Relaxed point defects in ZrO2 (P42/nmc)

Each is one defect in a periodic cell, named by the atoms that it adds and removes. Nearby atoms may have rearranged, and its site needn't be the most stable one. Unless it was free, the lattice is the bulk crystal's, which may come from another functional.

W in place of one Zr atom (O40WZr19, charge -2), loosely relaxed in r2SCAN:
60
Lattice="3.6015 7.2029 -5.2281 3.6015 7.2029 5.2281 7.2029 -3.6015 -5.2281" pbc="T T T"
O 9.982 2.964 -8.181
O 8.084 4.511 -7.547
Zr 10.131 4.53 -6.592
Zr 6.316 4.438 -6.505
O 9.848 6.314 -5.551
O 6.341 2.645 -5.493
O 10.019 2.725 -5.549
O 6.349 6.252 -5.504
O 13.489 9.885 -5.49
O 4.468 4.422 -5.011
O 8.188 0.917 -4.907
O 8.077 4.446 -4.928
O 8.105 8.106 -4.915
O 11.546 8.188 -4.886
Zr 4.252 2.446 -4.176
Zr 8.074 6.246 -3.979
Zr 8.146 -0.981 -3.901
Zr 7.929 2.674 -3.865
Zr 4.563 6.162 -3.932
Zr 11.679 6.372 -3.907
Zr 8.093 9.915 -3.886
Zr 11.749 9.973 -3.886
O 6.327 -1.031 -2.964
O 9.85 2.645 -2.902
O 6.145 2.735 -2.871
O 6.332 6.084 -2.943
O 9.845 6.438 -2.92
O 9.901 9.879 -2.864
O 6.325 10.231 -2.95
O 2.635 2.684 -2.795
O 4.448 0.804 -2.358
O 7.991 0.982 -2.289
O 8.108 4.446 -2.324
O 4.4 4.652 -2.302
O 11.79 8.218 -2.338
O 8.139 11.746 -2.337
O 7.98 8.184 -2.24
O 4.793 8.302 -2.168
Zr 6.215 4.539 -1.366
Zr 6.296 11.746 -1.407
Zr 2.629 0.872 -1.303
Zr 6.237 0.976 -1.257
Zr 9.863 4.457 -1.28
Zr 9.938 8.049 -1.34
Zr 2.689 4.466 -1.2
W 6.573 8.213 -0.821
O 10.328 6.219 -0.435
O 6.255 2.769 -0.259
O 5.997 10.043 -0.254
O 2.732 2.657 -0.239
O 6.306 6.326 -0.217
O 8.495 7.787 0.214
O 4.511 4.503 0.283
O 8.177 4.548 0.263
O 4.445 8.141 0.338
O 1.045 0.795 0.351
Zr 4.421 6.316 1.301
Zr 7.985 6.242 1.448
O 6.215 6.284 2.408
O 4.441 8.059 2.901

W in place of one Zr atom (O40WZr19, charge -4), loosely relaxed in r2SCAN:
60
Lattice="3.6015 7.2029 -5.2281 3.6015 7.2029 5.2281 7.2029 -3.6015 -5.2281" pbc="T T T"
O 9.871 2.595 -8.181
O 8.122 4.411 -7.563
Zr 9.952 4.515 -6.672
Zr 6.338 4.556 -6.428
O 6.671 2.704 -5.651
O 9.869 2.788 -5.58
O 10.009 6.259 -5.557
O 13.642 9.825 -5.565
O 6.378 6.417 -5.432
O 8.258 0.858 -4.881
O 4.744 4.466 -4.949
O 8.082 4.607 -4.902
O 11.601 8.145 -4.932
O 8.296 8.106 -4.761
Zr 8.031 -1.023 -3.963
Zr 8.08 2.722 -3.96
Zr 11.688 6.294 -3.987
Zr 4.464 6.297 -3.946
Zr 11.613 9.919 -3.883
Zr 7.963 9.958 -3.886
Zr 4.279 2.705 -3.844
Zr 8 6.329 -3.8
O 9.945 2.723 -2.967
O 6.247 2.799 -2.987
O 6.29 -0.767 -2.874
O 6.209 6.067 -2.914
O 9.886 6.304 -2.907
O 9.792 9.842 -2.92
O 6.187 10.114 -2.924
O 2.521 2.819 -2.709
O 4.395 8.079 -2.599
O 8.129 11.678 -2.35
O 8.037 1.143 -2.286
O 4.359 4.442 -2.349
O 8.1 4.468 -2.313
O 11.634 8.184 -2.322
O 4.452 1.034 -2.212
O 7.926 7.985 -2.082
Zr 6.178 4.413 -1.473
Zr 2.598 0.896 -1.391
Zr 6.276 11.727 -1.447
Zr 6.291 0.892 -1.251
Zr 9.88 4.459 -1.315
Zr 9.826 8.121 -1.346
Zr 2.583 4.494 -1.237
O 6.324 2.766 -0.287
O 10.044 6.294 -0.343
W 6.593 8.031 -0.316
O 2.722 2.58 -0.226
O 6.284 5.96 -0.184
O 6.3 10.132 -0.19
O 0.878 0.851 0.112
O 4.603 8.102 0.136
O 4.325 4.465 0.253
O 8.389 4.456 0.314
O 8.607 8.234 0.434
Zr 8.003 6.372 1.228
Zr 4.655 6.306 1.268
O 6.326 6.166 2.531
O 4.488 8.072 2.736

W in place of one Zr atom (O40WZr19, charge -3, atomic moments summing to 0.9 μB), loosely relaxed in r2SCAN:
60
Lattice="3.6015 7.2029 -5.2281 3.6015 7.2029 5.2281 7.2029 -3.6015 -5.2281" pbc="T T T"
O 9.87 2.621 -8.149
O 8.106 4.446 -7.578
Zr 9.947 4.503 -6.673
Zr 6.321 4.569 -6.462
O 6.683 2.73 -5.67
O 10.082 6.242 -5.559
O 9.97 2.774 -5.546
O 13.594 9.844 -5.533
O 6.387 6.401 -5.447
O 8.259 0.874 -4.91
O 4.743 4.478 -4.926
O 8.132 4.594 -4.919
O 11.642 8.139 -4.945
O 8.306 8.082 -4.8
Zr 8.037 2.715 -3.962
Zr 8.028 -0.995 -3.933
Zr 4.467 6.309 -3.928
Zr 11.631 6.342 -3.944
Zr 7.972 9.9 -3.861
Zr 11.637 9.943 -3.912
Zr 4.306 2.695 -3.849
Zr 7.98 6.304 -3.829
O 6.252 2.784 -2.967
O 6.267 -0.796 -2.885
O 9.889 2.668 -2.938
O 6.215 6.077 -2.901
O 9.853 6.35 -2.911
O 9.83 9.843 -2.939
O 6.197 10.125 -2.923
O 2.533 2.731 -2.743
O 4.413 8.091 -2.558
O 11.67 8.125 -2.355
O 4.436 0.976 -2.255
O 8.018 1.061 -2.311
O 4.375 4.411 -2.319
O 8.097 4.479 -2.324
O 8.112 11.684 -2.32
O 7.945 8.099 -2.14
Zr 2.564 0.898 -1.392
Zr 6.2 4.439 -1.42
Zr 9.855 8.132 -1.367
Zr 6.241 11.709 -1.408
Zr 6.27 0.877 -1.27
Zr 9.856 4.476 -1.279
Zr 2.607 4.475 -1.234
W 6.653 8.046 -0.431
O 6.348 2.744 -0.309
O 10.064 6.295 -0.349
O 2.742 2.586 -0.233
O 6.215 6.051 -0.175
O 6.337 10.093 -0.179
O 0.889 0.853 0.147
O 4.71 8.088 0.234
O 4.366 4.444 0.295
O 8.31 4.499 0.292
O 8.652 8.247 0.384
Zr 7.984 6.411 1.235
Zr 4.495 6.262 1.305
O 6.251 6.242 2.472
O 4.417 8.068 2.774

W in place of one Zr atom (O96WZr47, charge +2), relaxed in r2SCAN:
144
Lattice="0 -7.2029 10.4561 7.2029 -10.8044 0 7.2029 10.8044 0" pbc="T T T"
O 8.111 -6.271 0.24
O 4.494 -2.737 0.243
O 4.496 4.535 0.241
O 8.11 8.068 0.244
O 4.516 -6.328 0.283
O 8.082 -2.685 0.291
O 11.729 -2.681 0.294
O 8.073 0.897 0.281
O 11.733 0.899 0.281
O 8.085 4.475 0.284
O 0.945 0.901 0.365
O 4.461 0.903 0.367
Zr 8.136 -8.036 1.272
Zr 4.518 -4.527 1.309
Zr 8.087 -4.485 1.304
Zr 11.721 -4.482 1.304
Zr 0.932 -0.966 1.274
Zr 4.471 -0.967 1.273
Zr 8.075 -0.894 1.326
Zr 11.736 -0.889 1.331
Zr 8.077 2.682 1.332
Zr 11.735 2.685 1.33
Zr 4.47 2.772 1.272
Zr 8.086 6.278 1.309
O 9.905 -7.891 2.28
O 2.701 -1.118 2.28
O 9.904 -0.884 2.343
O 9.907 2.684 2.347
O 6.374 -8.231 2.371
O 2.701 -4.519 2.36
O 6.304 -4.502 2.357
O 9.903 -4.49 2.356
O 6.234 -0.774 2.374
O 13.579 -0.774 2.376
O 6.23 2.57 2.373
O 6.3 6.299 2.361
O 4.534 -6.361 2.895
O 8.073 -6.265 2.876
O 0.867 -2.747 2.871
O 4.533 -2.744 2.869
O 8.072 -2.641 2.895
O 11.733 -2.644 2.896
O 8.105 0.901 2.902
O 11.708 0.9 2.903
O 8.073 4.441 2.896
O 4.533 4.54 2.878
O 8.39 -9.904 3.061
O 4.214 0.894 3.064
Zr 6.278 -9.903 3.947
Zr 2.702 -6.346 3.919
Zr 9.904 -6.231 3.86
Zr 2.699 -2.777 3.855
Zr 6.288 -2.705 3.945
Zr 9.903 -2.662 3.916
Zr 13.517 -2.708 3.947
Zr 6.338 0.898 3.941
Zr 9.909 0.9 3.916
Zr 6.29 4.498 3.95
Zr 6.316 -6.299 3.951
W 2.702 0.902 4.107
O 9.899 -8.191 4.846
O 2.682 -0.812 4.844
O 2.698 -4.558 4.94
O 9.898 -4.449 4.945
O 6.374 -11.699 4.987
O 6.373 -8.108 4.988
O 6.301 -4.501 4.977
O 13.501 -4.506 4.978
O 6.22 -0.892 4.988
O 9.901 -0.877 4.982
O 6.216 2.686 4.988
O 9.907 2.674 4.978
O 4.576 -9.905 5.469
O 4.521 -6.321 5.515
O 8.182 -6.308 5.496
O 11.616 -6.309 5.496
O 0.979 -2.701 5.482
O 4.412 -2.696 5.481
O 8.076 -2.681 5.503
O 11.721 -2.684 5.504
O 8.027 0.901 5.467
O 8.08 4.477 5.515
O 8.232 -9.901 5.571
O 4.338 0.899 5.579
Zr 0.906 -4.508 6.539
Zr 4.493 -4.505 6.54
Zr 8.108 -4.494 6.541
Zr 11.698 -4.496 6.54
Zr 8.108 -0.896 6.547
Zr 11.7 -0.898 6.548
Zr 8.063 -11.732 6.575
Zr 4.497 -8.109 6.553
Zr 8.063 -8.079 6.588
Zr 11.744 -8.08 6.588
Zr 4.539 -0.928 6.58
Zr 8.11 2.693 6.558
O 9.901 -11.721 7.533
O 9.903 -8.096 7.544
O 6.287 -11.712 7.601
O 2.702 -8.102 7.567
O 6.288 -8.099 7.606
O 2.7 -4.492 7.56
O 6.303 -4.5 7.576
O 9.903 -4.523 7.579
O 13.502 -4.504 7.578
O 6.316 -0.909 7.601
O 9.903 -0.894 7.577
O 6.317 2.702 7.605
O 8.09 -13.497 8.095
O 4.498 -9.908 8.092
O 8.087 -9.905 8.143
O 0.905 -6.299 8.149
O 4.496 -6.296 8.15
O 8.088 -6.316 8.124
O 11.716 -6.319 8.125
O 4.513 -2.689 8.095
O 8.115 -2.71 8.115
O 11.691 -2.708 8.116
O 4.519 0.894 8.144
O 8.107 0.895 8.092
Zr 6.291 -13.512 9.149
Zr 2.702 -9.941 9.14
Zr 9.904 -9.884 9.146
Zr 2.7 -2.667 9.123
Zr 6.29 -9.908 9.166
Zr 2.701 -6.301 9.177
Zr 6.296 -6.301 9.182
Zr 9.901 -6.305 9.153
Zr 13.51 -6.302 9.181
Zr 6.314 -2.708 9.15
Zr 9.902 -2.728 9.17
Zr 6.314 0.897 9.169
O 6.33 -15.3 10.203
O 6.296 -11.712 10.207
O 9.905 -11.678 10.174
O 2.702 -8.127 10.16
O 6.27 -8.111 10.21
O 9.904 -8.096 10.19
O 13.541 -8.11 10.211
O 2.704 -4.476 10.155
O 6.273 -4.495 10.203
O 9.901 -4.522 10.207
O 6.308 -0.907 10.208
O 9.902 -0.93 10.195

W in place of one Zr atom (O96WZr47, atomic moments summing to 1.9 μB), relaxed in r2SCAN:
144
Lattice="0 -7.2029 10.4561 7.2029 -10.8044 0 7.2029 10.8044 0" pbc="T T T"
O 4.503 -6.306 0.275
O 8.106 -6.302 0.275
O 4.498 -2.702 0.276
O 8.102 -2.697 0.266
O 11.704 -2.698 0.265
O 0.898 0.9 0.278
O 4.503 0.9 0.278
O 8.104 0.9 0.27
O 11.704 0.9 0.27
O 4.498 4.503 0.275
O 8.102 4.498 0.275
O 8.106 8.102 0.276
Zr 8.112 -8.105 1.313
Zr 4.502 -4.505 1.308
Zr 8.102 -4.499 1.303
Zr 11.705 -4.499 1.304
Zr 0.91 -0.898 1.315
Zr 4.492 -0.899 1.314
Zr 8.099 -0.896 1.307
Zr 11.708 -0.896 1.307
Zr 4.492 2.698 1.314
Zr 8.1 2.696 1.31
Zr 11.708 2.695 1.31
Zr 8.103 6.3 1.307
O 6.314 -8.125 2.344
O 2.701 -4.501 2.345
O 6.303 -4.502 2.341
O 9.904 -4.502 2.338
O 6.291 -0.879 2.342
O 9.904 -0.898 2.335
O 13.516 -0.879 2.342
O 6.292 2.68 2.344
O 9.905 2.699 2.341
O 6.302 6.303 2.341
O 9.904 -8.092 2.375
O 2.702 -0.911 2.376
O 8.154 -9.906 2.888
O 4.505 -6.31 2.887
O 8.1 -6.298 2.886
O 0.898 -2.704 2.888
O 4.504 -2.705 2.888
O 8.099 -2.694 2.882
O 11.708 -2.694 2.882
O 4.451 0.903 2.888
O 8.101 0.9 2.889
O 11.707 0.9 2.889
O 4.504 4.506 2.886
O 8.1 4.495 2.888
Zr 6.322 -9.904 3.92
Zr 2.701 -6.3 3.926
Zr 6.304 -6.303 3.922
Zr 9.904 -6.323 3.92
Zr 2.701 -2.681 3.924
Zr 6.302 -2.7 3.921
Zr 9.904 -2.703 3.92
Zr 13.506 -2.7 3.921
W 2.701 0.9 3.924
Zr 6.283 0.901 3.92
Zr 9.904 0.901 3.918
Zr 6.301 4.501 3.921
O 9.904 -4.504 4.949
O 6.3 -11.708 4.955
O 9.902 -8.153 4.954
O 6.3 -8.101 4.956
O 2.701 -4.5 4.956
O 6.302 -4.502 4.958
O 13.507 -4.502 4.958
O 2.703 -0.851 4.956
O 6.305 -0.904 4.955
O 9.904 -0.9 4.954
O 6.306 2.704 4.956
O 9.904 2.7 4.959
O 4.506 -9.904 5.502
O 8.095 -9.905 5.466
O 4.5 -6.301 5.504
O 8.123 -6.312 5.497
O 11.684 -6.313 5.498
O 0.92 -2.691 5.5
O 4.482 -2.693 5.5
O 8.105 -2.703 5.499
O 11.702 -2.704 5.499
O 4.51 0.9 5.466
O 8.098 0.9 5.502
O 8.106 4.504 5.504
Zr 8.104 -11.696 6.529
Zr 4.499 -8.104 6.537
Zr 8.104 -8.113 6.527
Zr 11.704 -8.112 6.528
Zr 0.905 -4.498 6.536
Zr 4.497 -4.499 6.536
Zr 8.106 -4.505 6.532
Zr 11.702 -4.505 6.532
Zr 4.5 -0.891 6.528
Zr 8.104 -0.902 6.534
Zr 11.703 -0.902 6.534
Zr 8.106 2.7 6.536
O 6.302 -11.702 7.566
O 9.904 -11.707 7.564
O 2.701 -8.104 7.579
O 6.302 -8.106 7.567
O 9.904 -8.1 7.562
O 2.701 -4.502 7.578
O 6.302 -4.503 7.566
O 9.904 -4.501 7.568
O 13.506 -4.502 7.565
O 6.303 -0.898 7.566
O 9.904 -0.901 7.571
O 6.304 2.699 7.567
O 8.103 -13.506 8.116
O 4.499 -9.905 8.118
O 8.102 -9.903 8.098
O 0.902 -6.301 8.12
O 4.5 -6.302 8.121
O 8.102 -6.3 8.113
O 11.706 -6.302 8.112
O 4.502 -2.703 8.117
O 8.103 -2.704 8.115
O 11.704 -2.704 8.115
O 4.501 0.901 8.098
O 8.105 0.9 8.118
Zr 6.303 -13.507 9.149
Zr 6.301 -9.903 9.148
Zr 9.904 -9.901 9.142
Zr 6.304 -6.301 9.15
Zr 9.904 -6.301 9.144
Zr 13.505 -6.302 9.15
Zr 2.701 -2.7 9.149
Zr 6.302 -2.703 9.149
Zr 9.904 -2.703 9.15
Zr 6.303 0.901 9.148
Zr 2.701 -9.906 9.154
Zr 2.701 -6.303 9.157
O 6.304 -15.306 10.184
O 6.302 -11.704 10.181
O 9.904 -11.701 10.177
O 2.701 -8.104 10.201
O 6.301 -8.104 10.182
O 9.903 -8.102 10.178
O 13.505 -8.104 10.181
O 2.702 -4.502 10.2
O 6.304 -4.502 10.183
O 9.905 -4.504 10.185
O 6.303 -0.9 10.181
O 9.904 -0.904 10.186

W in place of one Zr atom (O96WZr47, charge -1, atomic moments summing to 1.1 μB), loosely relaxed in r2SCAN:
144
Lattice="0 -7.2029 10.4561 7.2029 -10.8044 0 7.2029 10.8044 0" pbc="T T T"
O 4.5 -6.3 0.278
O 8.104 -6.304 0.278
O 4.499 -2.7 0.278
O 8.103 -2.704 0.265
O 11.702 -2.705 0.265
O 0.893 0.9 0.274
O 4.506 0.9 0.274
O 8.103 0.899 0.271
O 11.702 0.899 0.271
O 4.497 4.499 0.278
O 8.102 4.504 0.277
O 8.103 8.106 0.279
Zr 8.116 -8.11 1.323
Zr 4.498 -4.498 1.312
Zr 8.104 -4.506 1.308
Zr 11.702 -4.507 1.308
Zr 0.915 -0.891 1.326
Zr 4.486 -0.894 1.324
Zr 8.1 -0.9 1.307
Zr 11.705 -0.901 1.306
Zr 4.483 2.691 1.325
Zr 8.1 2.698 1.31
Zr 11.705 2.698 1.31
Zr 8.104 6.307 1.311
O 6.305 -8.118 2.341
O 2.699 -4.502 2.348
O 6.301 -4.502 2.34
O 9.903 -4.502 2.341
O 6.297 -0.886 2.34
O 9.903 -0.902 2.335
O 13.508 -0.886 2.338
O 6.296 2.685 2.34
O 9.902 2.702 2.341
O 6.301 6.303 2.339
O 9.901 -8.094 2.388
O 2.701 -0.91 2.388
O 8.141 -9.906 2.875
O 4.503 -6.307 2.89
O 8.098 -6.302 2.891
O 0.895 -2.703 2.893
O 4.504 -2.704 2.894
O 8.099 -2.698 2.882
O 11.707 -2.697 2.882
O 4.461 0.902 2.876
O 8.104 0.899 2.884
O 11.7 0.899 2.884
O 4.504 4.504 2.891
O 8.098 4.495 2.889
Zr 6.326 -9.904 3.905
Zr 2.699 -6.296 3.927
Zr 6.301 -6.304 3.923
Zr 9.901 -6.332 3.937
Zr 2.7 -2.675 3.939
Zr 6.303 -2.704 3.922
Zr 9.903 -2.709 3.921
Zr 13.503 -2.702 3.921
W 2.698 0.899 3.922
Zr 6.273 0.9 3.906
Zr 9.902 0.9 3.917
Zr 6.3 4.502 3.922
O 6.298 -11.709 4.949
O 6.305 -0.905 4.95
O 6.299 -8.102 4.952
O 9.905 -8.145 4.967
O 2.699 -4.503 4.964
O 6.302 -4.504 4.958
O 9.903 -4.502 4.955
O 13.505 -4.502 4.957
O 2.702 -0.862 4.968
O 9.903 -0.903 4.951
O 6.305 2.705 4.951
O 9.902 2.701 4.958
O 4.504 -9.905 5.502
O 8.093 -9.906 5.454
O 4.498 -6.303 5.506
O 8.116 -6.31 5.501
O 11.691 -6.308 5.501
O 0.913 -2.696 5.505
O 4.488 -2.698 5.503
O 8.104 -2.703 5.5
O 11.702 -2.703 5.5
O 4.515 0.9 5.457
O 8.098 0.9 5.501
O 8.105 4.503 5.506
Zr 8.109 -11.69 6.521
Zr 4.503 -8.107 6.534
Zr 8.109 -8.121 6.518
Zr 11.698 -8.119 6.519
Zr 0.903 -4.499 6.537
Zr 4.497 -4.5 6.537
Zr 8.103 -4.506 6.533
Zr 11.702 -4.506 6.534
Zr 4.493 -0.887 6.519
Zr 8.099 -0.9 6.531
Zr 11.707 -0.9 6.532
Zr 8.1 2.698 6.534
O 6.303 -11.702 7.565
O 9.903 -11.713 7.571
O 2.7 -8.105 7.578
O 6.303 -8.107 7.565
O 9.903 -8.098 7.568
O 2.699 -4.503 7.583
O 6.3 -4.504 7.568
O 9.903 -4.502 7.57
O 13.505 -4.502 7.568
O 6.299 -0.899 7.564
O 9.903 -0.899 7.569
O 6.301 2.698 7.565
O 8.103 -13.51 8.119
O 4.499 -9.905 8.12
O 8.106 -9.905 8.095
O 0.901 -6.303 8.119
O 4.498 -6.304 8.119
O 8.101 -6.3 8.113
O 11.705 -6.3 8.114
O 4.499 -2.706 8.118
O 8.102 -2.703 8.115
O 11.703 -2.701 8.116
O 4.496 0.899 8.095
O 8.103 0.9 8.121
Zr 6.303 -9.903 9.146
Zr 9.903 -9.904 9.144
Zr 6.303 -6.303 9.148
Zr 9.903 -6.304 9.145
Zr 13.504 -6.303 9.149
Zr 6.299 -2.704 9.15
Zr 6.299 0.902 9.146
Zr 6.303 -13.508 9.15
Zr 2.699 -9.901 9.157
Zr 2.699 -6.302 9.156
Zr 2.7 -2.704 9.154
Zr 9.903 -2.702 9.15
O 6.297 -15.306 10.184
O 6.301 -11.704 10.182
O 9.902 -11.704 10.179
O 2.699 -8.099 10.206
O 6.305 -8.105 10.181
O 9.902 -8.106 10.177
O 13.5 -8.106 10.182
O 2.7 -4.507 10.205
O 6.305 -4.502 10.184
O 9.903 -4.503 10.182
O 6.301 -0.9 10.181
O 9.902 -0.9 10.184

W in place of one Zr atom (O96WZr47, charge +1, atomic moments summing to 1 μB), relaxed in r2SCAN:
144
Lattice="0 -7.2029 10.4561 7.2029 -10.8044 0 7.2029 10.8044 0" pbc="T T T"
O 8.111 -6.296 0.241
O 4.502 -2.724 0.245
O 4.497 4.506 0.245
O 8.109 8.083 0.249
O 4.51 -6.323 0.268
O 8.092 -2.699 0.269
O 11.72 -2.698 0.269
O 0.917 0.896 0.309
O 4.494 0.894 0.309
O 8.091 0.892 0.263
O 11.719 0.892 0.262
O 8.094 4.48 0.268
Zr 8.129 -8.076 1.276
Zr 4.515 -4.52 1.296
Zr 8.094 -4.502 1.287
Zr 11.718 -4.504 1.287
Zr 0.931 -0.931 1.287
Zr 4.479 -0.937 1.279
Zr 8.083 -0.899 1.306
Zr 11.728 -0.899 1.307
Zr 4.476 2.723 1.284
Zr 8.085 2.68 1.312
Zr 11.726 2.681 1.31
Zr 8.094 6.287 1.296
O 6.352 -8.198 2.346
O 9.9 -7.948 2.286
O 2.704 -4.514 2.34
O 6.307 -4.512 2.335
O 9.904 -4.512 2.33
O 2.71 -1.083 2.284
O 9.905 -0.891 2.32
O 9.905 2.677 2.327
O 6.302 6.291 2.337
O 6.256 -0.824 2.355
O 13.552 -0.828 2.353
O 6.258 2.608 2.351
O 4.523 -6.351 2.877
O 8.076 -6.278 2.87
O 4.534 -2.75 2.869
O 0.874 -2.749 2.87
O 8.087 -2.67 2.875
O 11.721 -2.673 2.875
O 8.097 0.891 2.885
O 11.712 0.893 2.884
O 4.529 4.526 2.871
O 8.089 4.456 2.877
O 8.284 -9.933 2.985
O 4.327 0.901 2.985
Zr 6.322 -9.907 3.922
Zr 2.704 -6.333 3.909
Zr 6.307 -6.303 3.926
Zr 9.905 -6.266 3.858
Zr 2.703 -2.754 3.857
Zr 6.303 -2.709 3.921
Zr 9.905 -2.684 3.905
Zr 13.509 -2.708 3.921
Zr 6.286 0.891 3.924
Zr 9.906 0.894 3.892
Zr 6.301 4.495 3.923
W 2.704 0.893 4.059
O 2.682 -0.823 4.849
O 9.921 -8.195 4.85
O 2.702 -4.542 4.93
O 9.903 -4.476 4.928
O 6.339 -11.715 4.964
O 6.334 -8.1 4.966
O 6.302 -4.506 4.959
O 13.505 -4.509 4.957
O 6.271 -0.916 4.969
O 9.902 -0.893 4.953
O 6.265 2.697 4.965
O 9.908 2.678 4.952
O 4.547 -9.91 5.477
O 8.131 -9.903 5.505
O 4.505 -6.315 5.497
O 8.175 -6.324 5.483
O 11.637 -6.323 5.485
O 0.968 -2.697 5.478
O 4.428 -2.692 5.477
O 8.099 -2.701 5.491
O 11.71 -2.7 5.489
O 4.471 0.887 5.506
O 8.061 0.895 5.477
O 8.099 4.485 5.494
Zr 8.071 -11.719 6.546
Zr 4.497 -8.114 6.527
Zr 0.906 -4.506 6.521
Zr 4.497 -4.504 6.524
Zr 8.111 -4.508 6.524
Zr 11.7 -4.509 6.52
Zr 8.112 -0.901 6.524
Zr 11.703 -0.901 6.525
Zr 8.108 2.689 6.529
Zr 8.07 -8.099 6.556
Zr 11.741 -8.104 6.552
Zr 4.541 -0.918 6.553
O 9.905 -11.718 7.515
O 9.906 -8.114 7.519
O 2.701 -4.492 7.548
O 6.29 -11.712 7.578
O 2.702 -8.104 7.552
O 6.292 -8.108 7.58
O 6.306 -4.507 7.558
O 9.906 -4.53 7.558
O 13.504 -4.507 7.557
O 6.318 -0.912 7.579
O 9.906 -0.901 7.56
O 6.317 2.694 7.581
O 8.094 -13.499 8.091
O 4.499 -9.91 8.094
O 8.093 -9.912 8.111
O 0.904 -6.299 8.119
O 4.499 -6.297 8.12
O 8.094 -6.325 8.107
O 11.714 -6.327 8.106
O 4.514 -2.696 8.094
O 8.115 -2.721 8.102
O 11.696 -2.717 8.102
O 4.517 0.888 8.111
O 8.109 0.893 8.095
Zr 6.293 -13.519 9.137
Zr 2.702 -9.93 9.134
Zr 6.295 -9.911 9.15
Zr 9.907 -9.899 9.127
Zr 2.701 -6.31 9.142
Zr 9.905 -6.308 9.135
Zr 2.702 -2.695 9.119
Zr 6.316 -2.715 9.14
Zr 6.298 -6.307 9.155
Zr 13.509 -6.308 9.154
Zr 9.906 -2.724 9.151
Zr 6.314 0.895 9.154
O 6.313 -15.309 10.181
O 6.3 -11.716 10.183
O 9.905 -11.697 10.152
O 2.706 -8.116 10.155
O 6.292 -8.113 10.188
O 9.905 -8.107 10.16
O 13.524 -8.112 10.19
O 2.703 -4.502 10.151
O 6.293 -4.506 10.183
O 9.904 -4.521 10.18
O 6.309 -0.912 10.186
O 9.905 -0.922 10.177
